Relaxed structures: amorphous In47Zn30Zr23 oxide

A learned potential made each cell by melting and quenching, and DFT then relaxed it at 0 K.

A cell of the glass, with its volume free (In18O57Zn12Zr9), relaxed in r2SCAN+rVV10:
96
Lattice="10.7741 0 0 0 10.7741 0 0 0 10.7741" pbc="T T T"
In 3.778 0.589 0.116
In 9.805 1.827 0.071
O 3.584 7.135 0.114
O 7.775 1.566 0.232
Zn 0.559 4.768 0.279
O 4.792 4.513 0.65
O 5.253 1.907 0.729
Zn 4.692 8.593 0.77
O 9.893 6.005 0.981
O 8.847 8.885 1.003
O 7.673 4.454 1.29
O 10.428 3.367 1.438
O 6.224 7.641 1.369
O 2.527 1.807 1.465
O 2.227 4.724 1.621
O 1.291 8.085 1.6
O 0.104 0.703 1.684
In 6.101 5.673 1.89
Zn 10.195 7.718 1.95
O 3.891 10.011 1.96
Zr 6.841 1.446 2.1
In 1.766 10.091 2.066
In 3.974 3.217 2.19
Zr 7.571 8.606 2.532
Zr 0.946 2.455 2.67
In 9.321 4.897 2.725
In 2.206 6.518 2.741
O 6.504 10.355 2.688
Zn 9.657 0.156 3.1
O 8.558 1.744 3.148
O 7.953 6.598 3.116
O 5.642 2.503 3.279
O 3.852 7.628 3.37
O 0.157 6.469 3.473
O 9.495 9.079 3.494
O 5.048 5.044 3.565
O 2.634 2.538 3.936
In 4.668 9.516 3.972
O 10.703 3.812 4.105
O 1.69 9.92 4.161
O 0.238 1.314 4.32
O 6.598 8.454 4.566
O 8.278 4.419 4.66
In 6.207 3.776 4.891
O 2.619 5.512 4.924
In 4.49 6.558 5.045
Zr 9.228 2.45 5.076
In 7.798 6.556 5.198
O 4.092 0.328 5.257
Zr 2.112 0.892 5.283
In 0.549 5.572 5.276
In 10.55 9.192 5.312
Zn 3.012 3.72 5.423
O 7.277 2.115 5.664
O 9.122 10.67 5.838
O 6.119 5.656 6.079
O 4.216 8.329 6.123
Zn 7.624 9.413 6.069
O 4.655 3.1 6.235
O 0.827 7.596 6.194
O 8.944 7.82 6.33
In 5.655 1.231 6.548
Zn 2.405 8.532 6.579
O 2.012 2.529 6.745
O 1.28 10.388 6.701
O 9.806 2.38 6.948
O 6.191 10.124 7.147
O 10.715 5.125 7.156
Zn 9.27 0.668 7.677
In 10.427 7.043 7.948
In 0.471 3.317 8.15
Zn 5.923 5.565 8.065
In 3.678 2.818 8.22
Zr 4.912 8.929 8.192
O 4.16 4.865 8.519
O 5.878 7.394 8.533
O 2.833 8.809 8.497
O 5.681 1.901 8.628
O 3.143 0.886 8.837
Zr 1.44 10.575 8.752
O 8.359 10.434 8.966
O 0.073 1.224 9.146
O 0.139 8.841 9.051
O 6.968 4.557 9.309
O 8.839 6.944 9.281
Zn 6.727 0.429 9.559
O 2.083 3.563 9.575
O 9.883 3.816 9.723
O 1.283 6.092 9.706
Zn 8.967 8.866 9.86
O 5.208 9.928 10.065
Zn 6.116 3.139 10.227
Zr 3.227 5.232 10.238
Zr 8.572 5.231 10.262
In 1.755 8.025 10.289
O 1.992 10.134 10.72

A cell of the glass, with its volume free (In20O60Zn12Zr9), relaxed in r2SCAN+rVV10:
101
Lattice="10.843 0 0 0 10.843 0 0 0 10.843" pbc="T T T"
O 6.968 10.12 0.047
O 4.588 6.949 0.211
In 3.365 8.69 0.188
O 6.769 2.093 0.288
O 9.493 9.05 0.331
O 5.963 4.827 0.467
O 9.264 4.138 0.562
O 0.638 2.756 0.736
O 9.616 0.774 0.848
O 1.408 9.945 0.897
In 5.393 0.556 0.964
Zn 2.543 2.575 0.965
Zr 0.27 4.935 1.121
O 2.487 4.543 1.524
Zr 6.182 6.804 1.474
In 0.255 8.096 1.548
In 7.389 3.702 1.594
O 2.248 7.437 1.558
Zr 8.341 10.098 1.747
O 3.724 1.462 2.037
In 10.43 1.939 2.448
O 10.357 6.296 2.437
O 7.155 8.368 2.435
O 4.249 9.232 2.409
O 6.579 0.172 2.655
O 7.419 5.635 2.724
In 2.588 10.686 2.708
O 9.748 8.915 2.921
O 8.7 2.984 3.095
O 0.353 3.901 3.121
O 4.812 6.406 3.073
O 6.057 3.126 3.29
O 9.097 0.418 3.44
Zr 3.193 7.58 3.38
Zn 2.205 4.502 3.46
In 8.745 7.149 3.624
O 1.022 1.026 3.655
Zn 4.474 2.201 3.81
O 1.765 9.153 3.915
Zn 5.947 4.996 3.996
In 5.94 9.255 4.021
In 7.425 1.584 4.152
O 1.919 6.266 4.262
In 10.618 10.161 4.464
O 3.564 0.62 4.66
O 3.191 3.462 4.715
In 9.726 3.953 4.674
O 7.463 8.051 5.18
O 4.284 8.412 5.231
O 9.434 5.895 5.271
O 6.597 10.799 5.301
Zr 2.022 1.846 5.485
O 10.349 8.372 5.59
Zn 2.859 9.857 5.715
O 8.392 2.633 5.823
Zr 0.705 6.851 5.773
O 0.346 2.968 5.888
O 6.079 5.202 5.879
O 5.452 2.474 6.03
O 1.272 0.166 6.3
O 9.543 10.667 6.327
In 4.305 4.134 6.649
In 7.707 6.475 6.64
Zn 8.132 9.372 6.644
O 1.93 8.25 6.666
Zr 5.642 0.626 6.939
O 3.102 5.803 6.876
Zn 7.054 3.462 6.994
In 9.803 1.677 7.139
Zr 3.876 7.562 7.25
Zn 0.257 9.556 7.192
O 2.736 2.669 7.371
O 3.898 10.652 7.446
O 0.385 5.88 7.481
In 1.242 4.02 7.993
O 8.443 7.897 8.047
O 6.858 10.198 7.975
O 7.756 4.913 8.06
O 5.696 7.424 8.103
O 6.446 1.955 8.362
O 10.245 3.249 8.409
O 4.807 4.56 8.812
In 3.101 1.001 9.01
O 0.213 8.913 8.975
O 9.309 0.769 9.096
In 1.141 6.977 9.091
O 2.993 7.864 9.103
O 1.117 0.933 9.322
In 6.415 5.797 9.335
Zn 6.782 8.743 9.268
Zn 7.422 0.637 9.53
Zn 5.591 2.972 9.809
O 1.725 4.996 9.819
Zn 9.166 7.585 9.84
In 9.817 2.508 10.247
O 3.712 2.597 10.266
Zr 10.818 10.472 10.253
O 4.072 10.536 10.431
O 7.33 7.206 10.585
In 3.672 5.026 10.652
O 10.707 6.667 10.708

A cell of the glass, with its volume free (In18O59Zn12Zr10), relaxed in r2SCAN+rVV10:
99
Lattice="10.849 0 0 0 10.849 0 0 0 10.849" pbc="T T T"
Zn 4.588 3.573 0.034
O 3.043 6.764 0.041
In 10.835 0.608 0.061
In 9.537 3.542 0.173
O 5.415 5.377 0.599
In 3.624 0.743 0.722
In 7.156 1.354 0.737
O 2.856 4.086 0.83
Zr 10.234 8.413 0.755
O 6.301 8.191 0.861
Zr 7.147 6.386 0.997
O 9.34 1.642 1.136
O 0.57 6.879 1.091
O 5.187 2.116 1.173
O 1.675 1.098 1.365
O 0.177 4.239 1.485
O 8.824 7.429 1.814
O 10.208 10.091 1.762
Zn 1.654 3.031 1.925
In 3.765 5.803 1.888
O 7.156 10.518 1.966
Zr 5.519 9.356 2.401
O 3.983 10.641 2.641
O 7.485 2.267 2.776
O 7.217 5.574 2.784
In 0.173 5.836 2.924
O 4.602 7.526 2.917
In 8.916 0.445 2.966
Zn 5.531 2.743 3.009
In 1.793 0.297 3.404
Zn 8.097 3.909 3.416
O 4.625 4.453 3.41
O 2.224 5.909 3.364
O 1.415 9.065 3.47
Zn 8.429 7.776 3.594
O 2.078 2.546 3.767
O 9.866 4.382 4.099
O 10.584 1.048 4.205
In 2.911 7.744 4.262
O 10.065 6.976 4.415
O 6.027 9.552 4.389
O 8.874 9.569 4.442
In 5.814 5.898 4.489
O 5.443 1.726 4.625
Zn 3.168 4.112 4.699
In 0.375 3.039 4.921
In 0.023 8.826 5.035
O 7.21 4.393 5.153
O 7.395 7.194 5.156
O 2.819 10.692 5.209
Zr 4.775 0.086 5.374
O 4.347 6.901 5.604
In 8.897 5.595 5.73
Zn 6.143 2.987 5.919
O 1.632 4.511 5.883
O 1.571 7.683 5.892
Zn 9.787 0.743 6.035
Zr 7.488 9.116 6.054
O 4.37 3.848 6.291
O 8.065 0.129 6.61
O 0.21 10.212 6.639
O 10.038 2.581 6.657
Zn 1.977 0.18 6.969
O 5.633 9.651 6.993
O 4.413 1.146 7.132
O 10.487 5.414 7.187
Zr 1.667 6.198 7.174
O 8.952 8.17 7.22
Zn 4.83 7.711 7.278
O 1.83 2.076 7.445
O 6.757 2.577 7.655
O 7.934 5.557 7.66
Zr 3.643 3.006 7.9
Zr 0.382 3.394 8.107
O 3.233 7.03 8.245
O 2.936 9.875 8.191
In 10.354 9.295 8.405
In 7.941 1.132 8.466
O 2.117 4.482 8.602
O 0.525 7.35 8.67
Zr 4.683 10.736 8.732
Zr 9.356 6.419 8.769
In 6.913 4.246 8.863
O 5.9 7.561 8.909
O 4.854 4.343 9.093
O 9.529 0.126 9.26
O 3.98 1.667 9.62
O 10.501 4.9 9.646
Zn 4.594 6.292 9.672
In 2.516 8.474 9.727
O 6.604 10.81 9.722
O 0.149 2.417 9.826
Zn 6.93 8.845 9.947
O 8.939 8.138 9.985
O 7.787 2.71 10.088
O 0.746 9.522 10.269
O 8.138 5.398 10.37
O 4.054 9.812 10.598
In 1.453 5.34 10.66

A cell of the glass, with its volume free (In20O60Zn12Zr9), relaxed in r2SCAN+rVV10:
101
Lattice="10.9586 0 0 0 10.9586 0 0 0 10.9586" pbc="T T T"
O 7.563 2.006 0.098
O 1.16 2.492 0.132
O 4.996 3.088 0.105
O 2.169 5.252 0.243
O 1.626 10.452 0.578
In 6.108 6.868 0.683
In 0.624 8.522 1.128
Zn 8.56 0.666 1.154
Zr 3.762 4.507 1.208
In 6.838 3.542 1.27
In 9.404 6.057 1.3
In 5.178 10.309 1.537
O 7.817 7.371 1.718
O 5.001 8.282 1.885
Zn 1.296 2.335 2.027
O 5.622 5.14 2.074
O 7.13 10.565 2.118
O 0.162 6.661 2.354
O 8.308 4.566 2.505
Zn 2.258 10.667 2.528
O 0.274 3.878 2.567
O 3.102 3.136 2.658
O 3.183 5.749 2.715
O 9.067 1.56 2.846
O 10.22 9.318 2.848
O 1.807 8.835 2.922
O 4.087 0.347 2.967
In 8.13 8.918 3.028
O 6.119 2.572 3.06
In 3.531 7.707 3.257
O 1.182 1.033 3.428
Zn 7.308 1.001 3.71
Zr 1.56 4.935 3.725
In 9.602 3.521 3.846
Zr 4.315 2.156 4.045
In 6.602 4.668 3.968
In 10.264 0.201 4.055
Zr 10.929 7.661 4.12
O 1.911 6.825 4.544
O 8.859 7.63 4.548
O 8.326 10.41 4.62
O 10.66 5.48 4.664
O 5.988 6.39 4.961
O 3.93 8.669 5.121
O 5.954 0.977 5.172
O 10.378 2.118 5.288
O 2.134 3.739 5.261
O 7.992 3.653 5.306
O 5.121 3.688 5.399
O 3.46 1.094 5.625
In 1.414 1.544 5.676
In 4.815 10.337 5.847
O 0.509 10.562 5.769
In 7.462 7.28 6.047
O 0.279 7.797 6.246
Zn 4.901 5.479 6.321
In 2.475 7.786 6.318
Zn 8.204 10.31 6.514
In 6.57 2.55 6.589
Zn 10.443 5.978 6.6
O 6.557 9.088 6.787
O 3.211 6.007 7.017
In 9.47 2.781 7.089
O 8.074 1.177 7.164
O 10.899 4.219 7.236
Zr 1.991 4.287 7.332
O 8.859 6.696 7.4
In 0.26 9.469 7.543
O 2.002 2.286 7.637
Zn 3.652 1.364 7.781
O 4.292 10.453 7.927
O 5.983 5.722 7.958
O 9.245 9.679 8.13
O 5.301 2.333 8.32
O 7.807 3.729 8.269
O 2.071 8.332 8.263
O 1.19 5.656 8.775
Zr 5.95 9.204 8.788
O 1.378 10.732 8.817
O 3.441 4.345 8.865
Zn 8.614 0.471 9.027
In 8.006 5.833 8.992
O 10.002 1.959 9.068
Zr 5.372 4.263 9.259
O 4.373 8.188 9.42
Zr 2.888 6.538 9.548
O 6.86 10.771 9.543
O 7.209 7.847 9.789
Zr 2.859 9.678 9.8
Zn 8.68 3.124 9.947
Zn 8.964 8.838 10.023
Zn 5.727 1.342 10.106
In 0.365 0.782 10.3
In 0.605 4.304 10.272
O 9.584 4.794 10.517
O 6.973 5.04 10.616
O 4.561 5.833 10.635
O 4.44 10.79 10.645
O 2.27 7.997 10.85
O 9.561 10.653 10.798
O 10.119 7.63 10.913

A cell of the glass, with its volume free (In18O57Zn12Zr9), relaxed in r2SCAN+rVV10:
96
Lattice="10.7589 0 0 0 10.7589 0 0 0 10.7589" pbc="T T T"
O 10.735 6.653 0.005
O 8.189 10.069 0.055
Zn 1.414 0.513 0.333
O 10.546 1.682 0.307
O 2.415 4.747 0.516
O 5.102 5.223 0.481
O 0.37 9.68 0.765
O 3.091 7.98 0.859
O 5.795 8.061 0.9
Zr 4.762 1.217 1.002
Zr 8.507 1.324 1.048
In 9.27 5.779 1.281
In 1.614 6.594 1.346
O 2.508 1.882 1.436
Zn 0.811 3.008 1.388
Zn 6.692 4.116 1.381
O 8.919 7.917 1.559
O 6.556 0.697 1.681
In 7.279 9.355 1.798
O 3.888 10.378 1.9
O 8.22 2.929 2.135
In 3.802 4.539 2.116
O 0.204 4.754 2.073
O 5.214 2.989 2.263
Zr 4.355 8.405 2.542
In 10.373 9.084 2.584
O 7.666 5.44 2.69
O 8.94 10.626 2.664
O 3.71 6.536 2.96
O 0.745 7.403 3.141
In 2.239 0.845 3.226
O 0.422 2.152 3.393
O 6.249 8.755 3.485
Zn 8.048 3.729 3.854
O 2.733 4.254 3.875
O 0.793 10.245 3.901
Zn 5.437 2.171 4.03
Zn 9.974 0.852 4.115
In 0.666 4.142 4.101
Zn 8.381 6.378 4.1
O 3.415 9.218 4.211
O 3.6 1.564 4.569
O 9.463 4.715 4.789
Zn 3.512 5.753 4.818
In 1.609 8.402 4.768
O 6.252 0.551 4.856
O 6.69 3.226 5.149
O 8.537 7.804 5.172
Zr 7.209 9.461 5.231
O 8.843 0.148 5.48
In 4.333 10.612 5.509
O 5.169 6.03 5.785
O 2.476 6.912 6.003
Zn 7.49 1.566 6.219
O 1.02 3.839 6.152
O 5.455 9.018 6.163
O 0.772 9.05 6.542
In 6.011 4.436 6.738
In 9.839 4.268 6.875
Zn 9.977 10.219 6.872
In 2.248 2.527 7.088
O 3.386 0.675 7.196
In 4.673 7.44 7.239
O 7.817 9.053 7.197
O 8.738 2.553 7.285
O 10.39 6.311 7.289
In 8.523 7.146 7.343
O 0.625 1.087 7.534
O 4.467 3.335 7.61
O 7.802 5.167 7.56
O 6.537 0.665 7.739
Zr 1.401 7.148 7.765
In 1.82 10.213 8.091
O 3.143 8.482 8.195
In 4.796 1.41 8.601
O 5.232 5.776 8.68
O 2.372 5.776 8.805
O 9.383 10.342 8.751
In 9.882 1.717 8.917
O 10.156 3.894 9.045
O 5.72 8.326 8.998
O 0.67 8.581 9.025
Zr 7.186 9.937 8.967
O 2.296 3.118 9.086
Zn 8.164 3.951 9.244
O 8.179 7.659 9.474
Zr 3.86 4.415 9.566
Zn 1.01 4.588 9.675
O 2.777 0.079 9.85
O 7.99 2.149 10.047
In 3.96 9.097 10.12
O 5.42 10.716 10.106
Zr 6.326 6.688 10.226
O 4.797 2.67 10.28
Zr 9.886 8.669 10.275
O 7.733 5.169 10.708

A cell of the glass, with its volume free (In18O57Zn12Zr9), relaxed in r2SCAN+rVV10:
96
Lattice="10.8007 0 0 0 10.8007 0 0 0 10.8007" pbc="T T T"
O 5.674 4.747 0.1
In 4.012 2.902 0.181
O 10.589 4.156 0.248
O 8.745 6.689 0.229
O 8.487 9.305 0.446
O 0.941 0.303 0.588
O 9.34 1.11 0.645
Zn 1.549 5.149 0.607
O 2.844 6.796 0.86
O 5.924 7.457 1.026
O 7.813 3.52 1.242
O 6.878 0.697 1.283
In 10.3 9.928 1.49
O 4.331 1.255 1.618
O 2.948 3.988 1.636
In 2.71 10.62 1.588
Zr 7.892 7.737 1.747
Zn 9.534 4.837 1.864
In 6.275 4.746 2.152
Zr 4.134 7.447 2.24
Zr 8.477 1.842 2.317
O 0.451 5.747 2.471
O 4.239 9.416 2.51
O 1.287 9.369 2.636
Zr 5.773 0.006 2.82
O 7.914 5.965 2.794
O 9.61 8.291 2.791
O 1.981 1.236 3.072
O 9.614 3.27 3.201
Zn 2.185 5.056 3.162
O 6.969 9.109 3.233
O 9.802 0.317 3.258
In 3.669 2.426 3.3
Zr 0.741 7.6 3.356
O 5.284 6.239 3.483
O 5.477 3.503 3.578
O 2.674 6.946 3.57
O 7.318 1.06 3.826
O 4.704 0.793 4.434
Zr 0.707 0.637 4.459
O 2.821 3.882 4.515
In 6.973 6.732 4.714
In 8.439 9.959 4.659
In 9.786 3.586 5.235
In 4.656 4.688 5.303
O 0.339 7.734 5.293
O 8.44 5.246 5.437
O 1.98 10.129 5.436
O 0.661 2.289 5.52
Zn 6.78 1.74 5.624
O 8.141 8.104 5.761
In 3.975 10.393 5.938
O 10.135 10.449 5.891
Zn 1.79 4.051 6.164
In 9.679 6.634 6.313
O 7.348 10.786 6.328
O 8.497 2.511 6.381
O 3.128 5.708 6.431
O 5.979 5.927 6.353
O 5.102 8.751 6.38
O 5.755 3.163 6.46
O 0.039 4.843 6.711
Zn 7.309 4.396 6.942
Zr 0.812 9.132 6.863
Zn 4.061 7.277 6.997
In 6.921 9.105 7.447
In 9.402 0.997 7.577
O 2.896 3.294 7.612
O 3.718 0.654 7.694
Zn 4.661 2.39 7.829
O 2.421 8.472 7.833
O 10.359 7.714 7.918
O 0.742 0.03 8.065
Zn 1.86 1.748 8.197
Zn 2.994 5.085 8.324
O 10.73 2.455 8.646
O 8.261 4.701 8.662
O 7.399 7.528 8.745
O 8.801 9.965 8.743
In 10.406 4.526 8.842
O 4.149 6.612 8.953
O 8.032 1.718 9.121
Zn 4.231 10.407 9.209
O 6.058 9.996 9.274
O 1.429 5.612 9.427
O 5.433 2.327 9.619
Zr 9.281 8.087 9.622
Zn 1.257 10.165 9.743
In 2.334 7.596 9.794
In 5.971 6.607 9.899
In 7.229 3.446 9.99
O 2.322 2.149 10.118
Zr 7.559 0.153 10.212
O 0.343 8.519 10.459
O 3.057 9.607 10.455
In 0.297 2.163 10.751
